Relaxed point defects in SeAl2O6 (P42/mnm)

Each is one defect in a periodic cell, named by the atoms that it adds and removes. Nearby atoms may have rearranged, and its site needn't be the most stable one. Unless it was free, the lattice is the bulk crystal's, which may come from another functional.

O in place of one Al atom (Al19O61Se10, charge +1), loosely relaxed in r2SCAN:
90
Lattice="0 4.3522 8.4404 8.7044 -4.3522 0 4.3522 8.7044 0" pbc="T T T"
O 7.429 -1.343 0.046
Se 8.704 -0.006 0.009
O 5.628 1.291 0
O 7.429 3.054 0.006
Se 8.715 4.332 0.018
O 10.032 5.634 0.041
O 5.265 7.843 1.182
O 3.494 0.84 1.335
O 5.182 3.523 1.342
O 3.529 5.182 1.335
Al 6.399 -2.062 1.433
O 5.143 -0.78 1.365
O 9.539 -0.832 1.357
O 7.868 0.822 1.359
Al 2.181 2.184 1.396
Al 6.521 2.181 1.395
Al 10.888 2.159 1.377
O 9.557 3.519 1.369
O 7.884 5.174 1.356
Al 6.541 6.51 1.394
O 12.174 5.173 1.493
O 3.933 8.978 2.534
Al 4.298 0.029 2.831
Al 8.698 -0.01 2.821
Al 4.37 4.371 2.815
Al 8.696 4.354 2.841
O 3.005 7.324 2.845
O 7.336 -1.34 2.875
O 1.371 1.385 2.869
O 5.687 1.352 2.864
O 10.059 1.354 2.864
O 3.032 3.021 2.859
O 7.358 3.003 2.868
O 5.708 5.685 2.854
O 10.009 5.734 2.878
O 7.371 7.347 2.859
O 3.467 0.892 4.23
O 7.814 0.897 4.198
Se 2.174 2.177 4.205
Se 6.519 2.177 4.225
Se 10.879 2.184 4.235
O 0.887 3.484 4.208
O 5.247 3.463 4.219
O 9.597 3.478 4.23
O 3.462 5.243 4.219
O 7.805 5.229 4.228
Se 6.505 6.551 4.228
Se 10.821 6.579 4.244
O 9.574 7.849 4.217
O 5.288 7.747 4.272
O 12.017 5.306 4.376
Al 4.395 8.679 5.542
O 5.705 10.04 5.55
Al 8.694 0.008 5.559
O 5.705 1.338 5.591
O 10.042 1.36 5.575
O 3.026 2.995 5.562
O 7.368 2.988 5.591
Al 4.364 4.349 5.607
Al 8.679 4.353 5.618
O 5.722 5.651 5.601
O 9.981 5.744 5.604
O 7.401 7.331 5.603
O 3.012 7.366 5.568
O 11.663 7.418 5.591
Al 8.698 8.701 5.624
O 0.893 3.477 6.958
Al 6.53 6.526 7.046
Al 10.884 6.525 7.048
Al 2.179 6.554 7.04
Al 6.573 10.826 7.018
O 7.92 0.8 7.087
Al 6.543 2.155 7.067
O 5.19 3.522 7.097
O 9.526 3.521 7.088
O 3.503 5.183 7.07
O 7.856 5.155 7.108
O 5.183 7.862 7.067
O 9.558 7.886 7.108
O 3.525 9.531 7.063
O 7.904 9.527 7.094
Se 0.151 4.219 8.314
O 3.094 3.046 8.417
Se 4.334 4.372 8.424
O 1.271 5.635 8.428
O 9.992 5.642 8.438
O 3.056 7.418 8.431
O 11.803 7.424 8.435
Se 4.361 8.703 8.411
O 5.663 9.969 8.413

O in place of one Al atom (Al19O61Se10, charge -1), loosely relaxed in r2SCAN:
90
Lattice="0 4.3522 8.4404 8.7044 -4.3522 0 4.3522 8.7044 0" pbc="T T T"
O 7.414 -1.258 0
Se 0.007 0.028 0.038
Se 4.368 -0.018 0.001
Se 8.697 0.012 0.005
O 9.979 1.299 0.001
O 3.075 3.079 0.019
O 5.298 7.855 1.114
Al 10.908 2.184 1.35
O 5.195 3.532 1.348
O 9.542 3.52 1.34
O 12.215 5.189 1.257
Al 6.512 6.551 1.345
Al 6.587 -2.23 1.402
O 5.197 -0.834 1.355
O 9.534 -0.806 1.362
O 3.521 0.814 1.351
O 7.876 0.852 1.363
Al 2.147 2.154 1.419
Al 6.533 2.187 1.384
O 3.547 5.21 1.359
O 7.865 5.182 1.353
Al 4.356 0.008 2.822
Al 8.683 -0.019 2.83
O 3.035 3.053 2.845
Al 4.349 4.341 2.819
Al 8.757 4.335 2.8
O 7.33 -1.32 2.863
O 1.377 1.381 2.899
O 5.71 1.358 2.855
O 10.077 1.385 2.865
O 7.37 3.022 2.853
O 5.725 5.665 2.856
O 10.028 5.709 2.856
O 7.332 7.344 2.871
O 3.008 7.351 2.941
O 4.509 7.945 3.113
O 3.488 0.898 4.213
O 7.834 0.919 4.209
Se 2.161 2.181 4.173
Se 6.542 2.184 4.214
O 0.88 3.509 4.222
O 5.25 3.469 4.212
O 9.602 3.459 4.234
O 7.859 5.196 4.209
O 3.483 5.254 4.24
Se 6.621 6.399 4.206
Se 10.876 6.53 4.235
O 9.56 7.825 4.209
O 12.057 5.339 4.319
Se 2.151 6.493 4.288
O 5.122 7.763 4.288
O 7.318 7.363 5.537
Al 8.672 -0.01 5.625
O 10.045 1.343 5.608
O 5.71 1.361 5.569
O 3.005 3.004 5.553
O 7.369 3.026 5.569
Al 4.351 4.32 5.615
Al 8.738 4.349 5.642
O 5.73 5.65 5.566
O 9.966 5.753 5.615
O 2.996 7.365 5.594
O 11.64 7.44 5.599
Al 8.704 8.732 5.592
Al 4.25 8.848 5.603
O 5.694 10.048 5.551
Al 6.558 2.171 7.048
O 0.825 3.539 7.03
Al 6.505 6.543 7.041
Al 10.853 6.57 7.047
O 5.147 7.885 7.039
Al 6.494 10.913 7.014
O 7.881 0.858 7.054
O 5.214 3.53 7.071
O 9.548 3.536 7.094
O 3.542 5.181 7.078
O 7.863 5.192 7.083
Al 2.192 6.533 7.085
O 9.502 7.891 7.074
O 7.852 9.539 7.055
O 3.489 9.56 7.105
O 3.128 3.029 8.396
O 1.31 5.692 8.426
O 5.64 5.655 8.435
O 7.403 7.429 8.425
O 11.747 7.41 8.42
Se 4.357 8.708 8.429
Se 8.693 8.732 8.42
O 5.657 9.956 8.403
O 9.966 10.01 8.424

O in place of one Al atom (Al19O61Se10, charge -3), loosely relaxed in r2SCAN:
90
Lattice="0 4.3522 8.4404 8.7044 -4.3522 0 4.3522 8.7044 0" pbc="T T T"
Se 8.7 -0.007 0.003
O 5.639 1.289 0.001
O 9.986 1.277 0.014
O 11.757 3.032 0.004
O 3.071 3.066 0.008
O 7.419 3.053 0.009
Se 8.705 4.356 0.016
O 9.968 5.666 0.008
O 12.199 5.297 1.132
O 5.258 7.83 1.181
O 9.505 -0.881 1.337
O 3.533 0.82 1.349
O 7.841 0.801 1.347
O 5.2 3.52 1.347
O 3.553 5.19 1.348
Al 6.474 -2.122 1.423
O 5.177 -0.814 1.361
Al 2.181 2.154 1.414
Al 6.526 2.174 1.394
Al 10.895 2.172 1.434
O 9.537 3.539 1.365
O 7.867 5.184 1.362
Al 6.506 6.547 1.394
O 12.393 4.803 2.369
Al 4.332 -0.009 2.843
Al 8.708 -0.03 2.818
O 9.98 1.266 2.779
O 3.07 3.042 2.838
Al 4.37 4.368 2.831
O 5.719 5.676 2.847
O 7.34 -1.329 2.875
O 5.705 1.334 2.854
O 1.424 1.382 2.905
O 7.364 3.003 2.851
Al 8.711 4.368 2.857
O 10.008 5.736 2.877
O 7.373 7.349 2.851
O 2.929 7.356 2.921
O 3.52 0.882 4.236
O 7.818 0.9 4.207
Se 2.19 2.169 4.19
Se 6.54 2.169 4.22
O 5.273 3.437 4.219
O 0.879 3.476 4.233
O 3.53 5.168 4.246
O 7.789 5.244 4.223
Se 2.169 6.515 4.221
Se 6.491 6.557 4.232
O 9.589 7.83 4.221
O 9.526 3.503 4.256
Se 10.886 6.519 4.273
O 5.293 7.738 4.27
O 12.066 5.356 4.468
Al 4.359 8.676 5.516
Al 8.698 0.009 5.594
O 5.711 1.332 5.59
O 10.031 1.331 5.627
O 3.037 2.983 5.578
O 7.356 3.004 5.59
Al 4.38 4.336 5.606
Al 8.686 4.381 5.615
O 5.738 5.639 5.618
O 9.951 5.772 5.646
O 7.406 7.336 5.616
O 3.015 7.356 5.624
O 11.636 7.461 5.626
Al 8.714 8.681 5.617
O 5.732 10.022 5.559
O 7.904 0.828 7.046
O 0.859 3.474 6.999
Al 2.188 6.539 7.044
Al 6.529 6.528 7.042
Al 6.546 10.844 7.017
Al 6.56 2.142 7.052
O 5.202 3.509 7.084
O 9.52 3.525 7.087
O 3.542 5.174 7.077
O 7.859 5.175 7.104
Al 10.887 6.529 7.071
O 5.189 7.864 7.071
O 9.54 7.888 7.122
O 3.537 9.532 7.084
O 7.883 9.523 7.083
O 3.109 3.035 8.414
O 7.383 3.081 8.435
Se 4.352 4.347 8.424
O 1.361 5.638 8.411
Se 4.361 8.704 8.42
O 5.68 9.956 8.415
Se 4.466 12.968 8.383

O in place of one Al atom (Al19O61Se10, charge -5), loosely relaxed in r2SCAN:
90
Lattice="0 4.3522 8.4404 8.7044 -4.3522 0 4.3522 8.7044 0" pbc="T T T"
O 3.105 -1.317 0.011
Se 4.367 -0.024 0.015
Se 8.696 -0.012 0.004
O 5.648 1.289 0.018
O 9.955 1.294 0.013
O 7.414 3.039 0.012
Se 8.689 4.356 0
Se 13.032 4.358 0.019
O 9.968 5.653 0.009
O 5.174 7.731 1.05
O 12.188 5.178 1.228
O 5.247 -0.813 1.348
O 9.518 -0.834 1.344
O 3.541 0.822 1.344
O 5.177 3.491 1.288
O 7.87 5.146 1.348
O 3.514 5.196 1.279
Al 6.577 -2.232 1.403
O 7.85 0.821 1.361
Al 2.197 2.161 1.361
Al 6.513 2.171 1.388
Al 10.911 2.196 1.403
O 9.535 3.508 1.358
Al 6.483 6.521 1.384
O 3.048 3.068 2.649
O 5.646 5.599 2.683
O 7.464 7.308 2.682
O 7.327 -1.323 2.846
Al 4.328 -0.055 2.827
Al 8.681 -0.006 2.838
O 5.679 1.342 2.849
O 10.005 1.322 2.83
O 1.231 1.355 2.75
O 7.341 3.007 2.844
Al 4.327 4.347 2.762
Al 8.739 4.33 2.824
O 10.035 5.694 2.843
O 3.005 7.292 2.891
O 5.124 8.65 2.977
O 3.543 0.745 4.232
O 7.765 0.931 4.213
Se 6.489 2.182 4.219
O 9.595 3.442 4.227
O 5.218 3.453 4.21
O 0.763 3.583 4.241
O 7.888 5.127 4.213
O 3.46 5.186 4.226
Se 6.609 6.448 4.198
Se 2.205 6.519 4.179
Se 10.874 6.526 4.24
O 9.599 7.787 4.22
Se 2.204 2.232 4.321
O 12.049 5.343 4.306
O 5.314 8.205 4.287
Al 8.66 0.03 5.611
O 5.669 1.349 5.592
O 10.054 1.367 5.572
O 7.332 3.017 5.588
Al 8.718 4.334 5.62
O 9.973 5.724 5.635
O 3.042 7.35 5.556
O 11.63 7.433 5.624
Al 8.668 8.655 5.628
Al 4.273 8.864 5.594
Al 4.367 4.361 5.654
O 5.655 5.607 5.745
O 3.085 3.062 5.771
O 7.464 7.317 5.757
O 5.612 10.117 5.778
O 7.852 0.87 7.04
O 0.795 3.576 7.033
Al 2.192 6.52 7.025
Al 6.499 6.521 7.037
O 5.13 7.867 7.044
Al 6.524 2.16 7.056
O 5.211 3.504 7.129
O 9.543 3.513 7.075
O 7.862 5.143 7.109
O 3.526 5.18 7.132
Al 10.842 6.544 7.057
O 9.55 7.904 7.117
O 3.448 9.537 7.098
O 7.879 9.545 7.111
Al 6.497 10.938 7.085
O 7.418 3.061 8.437
O 1.306 5.669 8.404
O 3.049 7.418 8.394
O 11.697 7.412 8.405
Se 4.351 8.697 8.403
O 5.67 9.922 8.402

O in place of one Al atom (Al19O61Se10, charge -2, atomic moments summing to 0.9 μB), loosely relaxed in r2SCAN:
90
Lattice="0 4.3522 8.4404 8.7044 -4.3522 0 4.3522 8.7044 0" pbc="T T T"
Se 8.693 0.003 0.004
O 9.971 1.292 0.005
Se 13.05 4.368 0.04
O 5.252 7.818 1.101
O 5.195 -0.829 1.349
O 9.519 -0.827 1.347
O 3.52 0.818 1.348
O 5.191 3.532 1.349
O 9.512 3.523 1.33
O 3.541 5.201 1.344
O 12.222 5.197 1.259
Al 6.585 -2.234 1.403
O 7.852 0.833 1.354
Al 2.159 2.168 1.393
Al 6.523 2.182 1.387
Al 10.882 2.186 1.393
O 7.852 5.186 1.354
Al 6.495 6.561 1.362
Al 4.35 0.001 2.822
Al 8.679 -0.022 2.829
O 9.994 1.299 2.849
O 3.05 3.059 2.842
Al 8.752 4.334 2.803
Al 4.353 4.37 2.82
O 7.327 -1.32 2.862
O 1.387 1.433 2.881
O 5.692 1.358 2.855
O 7.358 3.015 2.851
O 11.597 2.964 2.885
O 5.725 5.687 2.866
O 10.019 5.716 2.857
O 7.373 7.332 2.861
O 4.853 8.13 3.229
O 3.47 0.881 4.217
O 7.8 0.907 4.216
Se 2.165 2.203 4.177
Se 6.529 2.182 4.216
Se 10.855 2.168 4.19
O 0.87 3.497 4.229
O 5.254 3.473 4.211
O 9.554 3.46 4.233
O 3.489 5.244 4.227
O 7.856 5.183 4.212
Se 6.651 6.412 4.232
Se 10.876 6.53 4.241
O 9.571 7.834 4.212
O 12.058 5.343 4.31
O 5.324 7.785 4.41
O 5.684 10.062 5.547
Al 8.683 0.008 5.622
O 5.687 1.364 5.573
O 10.049 1.355 5.568
O 3.013 3.007 5.559
O 7.352 3.021 5.576
Al 4.352 4.342 5.604
Al 8.736 4.336 5.639
O 5.746 5.642 5.59
O 9.965 5.749 5.621
O 7.41 7.312 5.595
O 2.999 7.371 5.556
O 11.639 7.44 5.606
Al 8.699 8.719 5.6
Al 4.238 8.818 5.59
Al 6.545 2.166 7.05
O 0.816 3.537 7.019
Al 2.186 6.528 7.037
Al 6.514 6.535 7.048
O 5.151 7.882 7.042
Al 6.482 10.915 7.014
O 7.873 0.859 7.051
O 5.201 3.526 7.07
O 9.544 3.528 7.089
O 3.541 5.183 7.07
O 7.861 5.175 7.089
Al 10.851 6.567 7.056
O 9.505 7.899 7.087
O 7.846 9.543 7.059
O 3.49 9.558 7.097
O 3.112 3.037 8.401
O 7.403 3.087 8.434
Se 4.36 4.335 8.435
O 1.319 5.678 8.41
O 5.632 5.655 8.435
O 3.071 7.427 8.438
O 7.395 7.423 8.429
O 11.723 7.412 8.424
Se 4.355 8.707 8.425
Se 8.68 8.732 8.426
O 5.659 9.951 8.401
O 9.958 10.011 8.429

O in place of one Al atom (Al19O61Se10, charge -4, atomic moments summing to 0.9 μB), loosely relaxed in r2SCAN:
90
Lattice="0 4.3522 8.4404 8.7044 -4.3522 0 4.3522 8.7044 0" pbc="T T T"
O 3.114 -1.319 0.007
Se 4.37 -0.021 0.011
Se 8.693 -0.009 0.008
O 5.646 1.295 0.012
O 9.957 1.289 0.016
O 7.412 3.045 0.001
Se 13.033 4.354 0.013
O 5.188 7.731 1.045
O 12.193 5.173 1.226
O 9.514 -0.842 1.347
O 3.537 0.808 1.345
O 5.193 3.514 1.311
O 9.53 3.514 1.349
O 3.533 5.208 1.298
Al 6.581 -2.238 1.403
O 5.232 -0.823 1.352
O 7.85 0.823 1.363
Al 2.19 2.149 1.36
Al 6.52 2.179 1.389
Al 10.908 2.198 1.404
O 7.862 5.158 1.352
Al 6.485 6.524 1.376
O 3.037 3.056 2.651
O 7.442 7.3 2.745
O 7.334 -1.333 2.849
Al 4.351 -0.036 2.833
Al 8.681 -0.008 2.839
O 1.247 1.284 2.758
O 9.998 1.33 2.834
O 5.685 1.351 2.846
O 7.342 3.021 2.847
Al 4.308 4.334 2.778
Al 8.741 4.334 2.816
O 5.663 5.645 2.769
O 10.033 5.693 2.847
O 2.993 7.299 2.897
O 5.098 8.624 2.986
O 3.548 0.742 4.233
O 7.764 0.933 4.213
Se 6.497 2.187 4.217
O 5.217 3.46 4.211
O 9.579 3.461 4.227
O 0.766 3.579 4.244
O 3.453 5.186 4.225
O 7.855 5.163 4.212
Se 6.622 6.449 4.203
Se 2.191 6.523 4.181
Se 10.883 6.522 4.241
O 9.607 7.787 4.217
Se 2.198 2.235 4.333
O 12.057 5.335 4.314
O 5.322 8.133 4.274
Al 8.656 0.029 5.611
O 5.676 1.358 5.589
O 10.047 1.376 5.569
O 7.332 3.031 5.581
Al 8.722 4.338 5.627
Al 4.353 4.357 5.639
O 9.971 5.723 5.631
O 3.038 7.354 5.554
O 11.632 7.427 5.624
Al 8.693 8.668 5.616
Al 4.273 8.848 5.603
O 5.67 5.651 5.659
O 7.449 7.3 5.69
O 3.072 3.056 5.765
O 5.616 10.089 5.776
O 7.852 0.871 7.039
O 0.795 3.569 7.03
Al 2.189 6.524 7.025
Al 6.504 6.526 7.043
O 5.137 7.858 7.049
Al 6.531 2.167 7.052
O 5.225 3.531 7.109
O 9.539 3.518 7.082
O 3.544 5.193 7.115
O 7.856 5.153 7.101
Al 10.842 6.541 7.058
O 9.532 7.892 7.106
O 3.454 9.531 7.108
O 7.87 9.531 7.098
Al 6.488 10.927 7.085
O 7.412 3.068 8.438
O 1.312 5.663 8.4
O 3.057 7.416 8.404
O 11.697 7.411 8.405
Se 4.351 8.694 8.413
Se 8.688 8.714 8.436
O 5.673 9.919 8.416
O 9.961 10.01 8.439

O in place of one Se atom (Al20O61Se9, charge -2, atomic moments summing to 1.7 μB), loosely relaxed in r2SCAN:
90
Lattice="0 4.3522 8.4404 8.7044 -4.3522 0 4.3522 8.7044 0" pbc="T T T"
Se 8.697 -0.022 0.003
O 9.995 1.296 0
O 11.689 3.02 0.017
Se 8.701 4.36 0.004
O 9.974 5.637 0.01
O 12.646 4.014 0.058
O 3.545 0.823 1.349
Al 2.169 2.147 1.345
Al 6.523 -2.181 1.405
O 5.19 -0.832 1.35
O 9.539 -0.819 1.359
O 7.874 0.832 1.357
Al 10.846 2.147 1.436
Al 6.526 2.179 1.388
O 5.208 3.541 1.358
O 9.523 3.523 1.371
O 3.538 5.208 1.361
O 7.854 5.186 1.351
Al 6.457 6.58 1.379
O 5.144 7.785 1.476
O 12.126 5.319 1.615
Al 4.358 -0.013 2.821
Al 8.696 -0.009 2.844
O 5.701 1.343 2.85
O 3.023 3.002 2.826
Al 4.355 4.352 2.819
Al 8.687 4.366 2.832
Al 4.352 8.715 2.75
O 7.317 -1.299 2.886
O 1.374 1.347 2.857
O 10.03 1.333 2.878
O 7.368 3.001 2.854
O 5.719 5.665 2.879
O 9.971 5.747 2.898
O 2.976 7.341 2.883
O 7.37 7.339 2.862
O 3.473 0.867 4.188
O 7.814 0.893 4.223
Se 2.187 2.178 4.193
Se 6.535 2.168 4.215
Se 10.877 2.179 4.233
O 0.896 3.462 4.202
O 5.262 3.473 4.199
O 9.58 3.478 4.22
O 3.469 5.229 4.22
O 7.799 5.232 4.231
O 12.16 5.239 4.229
Se 6.517 6.532 4.214
Se 10.875 6.524 4.218
O 5.234 7.804 4.215
O 9.583 7.828 4.232
O 3.096 2.953 5.519
O 5.742 10.009 5.537
O 5.658 1.374 5.55
O 10.056 1.375 5.565
O 7.348 3.015 5.569
Al 4.373 4.333 5.601
Al 8.69 4.349 5.611
O 5.698 5.695 5.58
O 10.024 5.692 5.576
O 11.687 7.345 5.564
O 3.015 7.364 5.584
O 7.36 7.357 5.576
Al 4.361 8.712 5.593
Al 8.7 8.712 5.601
Al 8.71 0.007 5.697
O 0.97 3.422 6.819
O 7.77 0.797 6.969
Al 6.576 2.108 7.049
Al 6.525 6.531 7.043
Al 10.865 6.506 7.015
Al 6.549 10.894 7.015
O 5.201 3.504 7.083
O 9.54 3.547 7.076
O 3.555 5.177 7.06
O 7.873 5.188 7.084
Al 2.186 6.52 7.063
O 5.208 7.891 7.062
O 9.531 7.874 7.082
O 7.876 9.53 7.076
O 3.539 9.56 7.063
O 3.085 3.052 8.434
O 7.407 3.079 8.434
Se 4.35 4.339 8.427
O 5.65 5.644 8.435
O 1.376 5.746 8.403
O 7.418 7.411 8.437
O 3.122 7.466 8.431
Se 4.371 8.724 8.428
O 5.655 9.984 8.419

O in place of one Se atom (Al20O61Se9, charge -4), loosely relaxed in r2SCAN:
90
Lattice="0 4.3522 8.4404 8.7044 -4.3522 0 4.3522 8.7044 0" pbc="T T T"
O 7.389 -1.301 0.006
Se 8.69 -0.034 0.01
O 9.953 1.248 0.001
O 11.551 2.856 0.001
O 13.033 4.376 0.033
O 9.957 5.634 0.003
Al 6.575 -2.239 1.39
O 5.211 -0.845 1.359
O 9.529 -0.829 1.443
O 3.587 0.84 1.379
O 7.818 0.826 1.426
Al 10.881 2.148 1.388
Al 2.18 2.2 1.384
Al 6.531 2.175 1.405
O 5.243 3.521 1.413
O 9.474 3.51 1.377
O 3.53 5.179 1.43
O 7.846 5.195 1.357
O 12.184 5.205 1.433
Al 6.474 6.6 1.375
O 5.223 7.852 1.441
Al 4.355 8.705 2.71
Al 4.374 -0.014 2.826
Al 4.373 4.343 2.823
Al 8.689 4.362 2.825
O 7.336 -1.334 2.885
Al 8.689 0.004 2.856
O 5.699 1.343 2.884
O 10.029 1.345 2.879
O 1.373 1.353 2.877
O 3.033 3.004 2.869
O 7.366 3 2.884
O 5.725 5.683 2.871
O 10.019 5.71 2.872
O 7.392 7.344 2.864
O 2.985 7.352 2.88
O 3.477 0.875 4.207
Se 2.175 2.186 4.212
Se 6.538 2.163 4.234
O 0.888 3.47 4.236
O 5.252 3.465 4.221
O 9.576 3.48 4.219
O 3.484 5.224 4.219
O 7.812 5.238 4.214
O 12.175 5.232 4.201
Se 2.178 6.528 4.219
Se 6.525 6.537 4.203
Se 10.885 6.518 4.225
O 5.246 7.815 4.191
O 9.584 7.824 4.228
O 7.814 0.885 4.252
O 5.731 10.028 5.547
O 5.666 1.36 5.572
O 10.076 1.354 5.558
O 3.05 2.986 5.559
O 7.335 3.021 5.565
Al 4.371 4.339 5.611
Al 8.688 4.358 5.614
O 5.697 5.701 5.553
O 10.029 5.698 5.567
O 11.688 7.349 5.559
O 3.03 7.358 5.559
O 7.362 7.358 5.554
Al 4.373 8.699 5.586
Al 8.685 8.718 5.611
Al 8.712 -0.007 5.75
O 7.828 0.858 7.007
O 0.883 3.49 6.997
O 9.531 3.523 7.008
O 7.818 5.181 7.024
Al 6.53 6.527 7.033
O 5.243 7.877 7.014
O 3.533 9.532 6.996
Al 6.475 10.951 7.042
Al 6.581 2.108 7.06
O 5.213 3.508 7.081
O 3.585 5.193 7.059
Al 10.884 6.505 7.054
Al 2.179 6.552 7.051
O 9.475 7.863 7.059
O 7.848 9.55 7.079
O 3.104 3.071 8.437
Se 4.367 4.35 8.438
O 5.654 5.648 8.439
O 1.51 5.847 8.439
O 7.406 7.406 8.439
O 3.109 7.456 8.435
Se 4.372 8.738 8.43
Se 8.69 8.706 8.438
O 5.671 10.003 8.434

O in place of one Se atom (Al20O61Se9, charge -6, atomic moments summing to 1.8 μB), loosely relaxed in r2SCAN:
90
Lattice="0 4.3522 8.4404 8.7044 -4.3522 0 4.3522 8.7044 0" pbc="T T T"
O 7.429 -1.286 0.022
Se 8.707 -0.022 0.017
O 10.015 1.312 0.024
O 7.411 3.069 0
Se 8.701 4.373 0.01
O 9.981 5.644 0.022
O 5.191 -0.861 1.306
O 3.544 0.826 1.314
Al 2.145 2.132 1.33
O 5.186 3.539 1.334
O 7.879 5.222 1.329
Al 6.54 -2.202 1.416
O 9.561 -0.796 1.386
O 7.887 0.817 1.353
Al 6.522 2.174 1.393
Al 10.873 2.187 1.428
O 9.564 3.556 1.354
O 3.517 5.213 1.361
Al 6.453 6.617 1.37
O 5.127 7.78 1.459
O 12.097 5.295 1.616
O 5.664 1.272 2.69
O 7.434 3.034 2.67
Al 4.339 8.721 2.722
Al 4.386 -0.006 2.781
O 1.387 1.323 2.839
O 3.03 2.996 2.798
Al 8.655 4.338 2.823
Al 4.363 4.369 2.816
O 5.704 5.652 2.775
O 7.424 7.378 2.754
O 7.294 -1.284 2.887
Al 8.711 -0.014 2.861
O 10.042 1.335 2.85
O 9.949 5.749 2.901
O 2.951 7.374 2.879
O 3.502 0.865 4.177
Se 2.215 2.149 4.179
Se 6.545 2.154 4.239
Se 10.861 2.184 4.242
O 0.934 3.409 4.182
O 9.575 3.464 4.233
O 5.166 3.583 4.2
O 7.831 5.153 4.239
O 3.446 5.264 4.217
O 12.135 5.263 4.235
Se 6.516 6.532 4.192
Se 10.849 6.539 4.222
O 9.57 7.832 4.238
O 5.134 7.854 4.191
O 7.949 0.771 4.26
O 3.088 2.949 5.531
O 5.781 9.951 5.519
O 10.066 1.352 5.594
Al 8.662 4.329 5.641
Al 4.381 4.355 5.598
O 10.005 5.692 5.592
O 11.668 7.332 5.577
O 2.988 7.383 5.615
Al 4.348 8.715 5.579
Al 8.702 8.725 5.635
Al 8.738 -0.037 5.69
O 5.602 1.314 5.735
O 5.667 5.697 5.672
O 7.402 7.403 5.678
O 7.423 3.039 5.791
O 0.928 3.373 6.81
O 7.783 0.737 7.006
Al 6.534 6.548 7.042
Al 10.857 6.509 7.025
O 3.528 9.566 7.047
Al 6.511 10.9 7
Al 6.577 2.092 7.064
O 5.182 3.505 7.097
O 9.596 3.602 7.1
O 3.543 5.18 7.053
O 7.904 5.222 7.128
Al 2.154 6.498 7.093
O 5.195 7.903 7.058
O 9.522 7.856 7.118
O 7.846 9.532 7.115
O 3.061 3.06 8.406
Se 4.342 4.338 8.415
O 5.649 5.651 8.415
O 1.378 5.767 8.423
O 11.715 7.373 8.426
O 3.114 7.474 8.427
O 12.689 8.41 8.395
Se 4.367 8.731 8.427
O 5.648 9.984 8.415

O in place of one Se atom (Al20O61Se9, charge -1, atomic moments summing to 0.8 μB), loosely relaxed in r2SCAN:
90
Lattice="0 4.3522 8.4404 8.7044 -4.3522 0 4.3522 8.7044 0" pbc="T T T"
Se 8.692 -0.015 0.001
O 9.535 -0.836 1.348
O 3.517 0.825 1.345
Al 6.543 -2.216 1.387
O 5.191 -0.83 1.352
O 7.881 0.831 1.355
Al 10.848 2.146 1.436
Al 2.219 2.211 1.401
Al 6.523 2.179 1.388
O 5.196 3.536 1.356
O 9.534 3.52 1.355
O 3.536 5.211 1.358
O 7.859 5.175 1.353
Al 6.497 6.555 1.39
O 12.143 5.201 1.474
O 5.212 7.804 1.475
Al 4.359 8.709 2.745
Al 4.353 -0.009 2.826
Al 8.693 -0.016 2.847
O 5.694 1.345 2.849
Al 4.363 4.363 2.826
Al 8.691 4.354 2.828
O 7.341 -1.335 2.86
O 10.032 1.324 2.875
O 1.366 1.37 2.852
O 3.023 3.025 2.862
O 7.36 2.997 2.857
O 5.723 5.664 2.879
O 10.002 5.717 2.873
O 2.982 7.338 2.874
O 7.38 7.34 2.868
O 3.466 0.885 4.201
O 7.807 0.883 4.222
Se 2.172 2.181 4.215
Se 6.527 2.165 4.219
O 0.887 3.465 4.222
O 5.246 3.466 4.21
O 9.581 3.46 4.217
O 3.471 5.239 4.222
O 7.806 5.23 4.228
O 12.166 5.235 4.206
Se 2.174 6.526 4.226
Se 6.521 6.53 4.214
Se 10.876 6.516 4.204
O 5.24 7.81 4.209
O 9.589 7.82 4.222
O 5.727 10.017 5.549
O 5.654 1.369 5.554
O 10.068 1.367 5.58
O 3.029 2.992 5.564
O 7.345 3.014 5.57
Al 4.356 4.343 5.606
Al 8.692 4.337 5.605
O 5.694 5.697 5.583
O 10.028 5.676 5.564
O 11.686 7.336 5.556
O 3.02 7.376 5.569
O 7.36 7.353 5.576
Al 4.364 8.717 5.587
Al 8.695 8.709 5.602
Al 8.706 -0.001 5.688
O 7.792 0.852 6.958
Al 6.543 2.137 7.043
O 0.862 3.451 6.956
Al 6.523 6.533 7.043
Al 10.851 6.499 6.997
Al 2.223 6.563 7.035
Al 6.497 10.907 7.039
O 5.193 3.523 7.08
O 9.536 3.514 7.091
O 3.519 5.178 7.086
O 7.881 5.183 7.084
O 5.196 7.889 7.068
O 9.535 7.873 7.078
O 7.862 9.529 7.077
O 3.536 9.564 7.069
O 3.088 3.051 8.436
O 7.406 3.078 8.437
Se 4.351 4.335 8.437
O 5.643 5.64 8.436
O 1.381 5.742 8.437
O 10.007 5.65 8.437
O 7.418 7.406 8.435
O 11.74 7.402 8.436
O 3.112 7.471 8.436
O 12.713 8.374 8.438
Se 4.373 8.729 8.431
Se 8.696 8.712 8.435
O 5.652 9.984 8.436
O 9.964 9.997 8.436
